Relaxed crystal structures

GeV4Se8 (I-4m2), relaxed in r2SCANh:
{"group": "I-4m2", "cell": {"a": 7.423, "c": 10.145}, "sites": [["Ge", "2a", 0, 0, 0], ["V", "8i", 0.2281, 0, 0.4004], ["Se", "8i", 0.2423, 0, 0.6353], ["Se", "8i", 0.2703, 0, 0.1333]]}
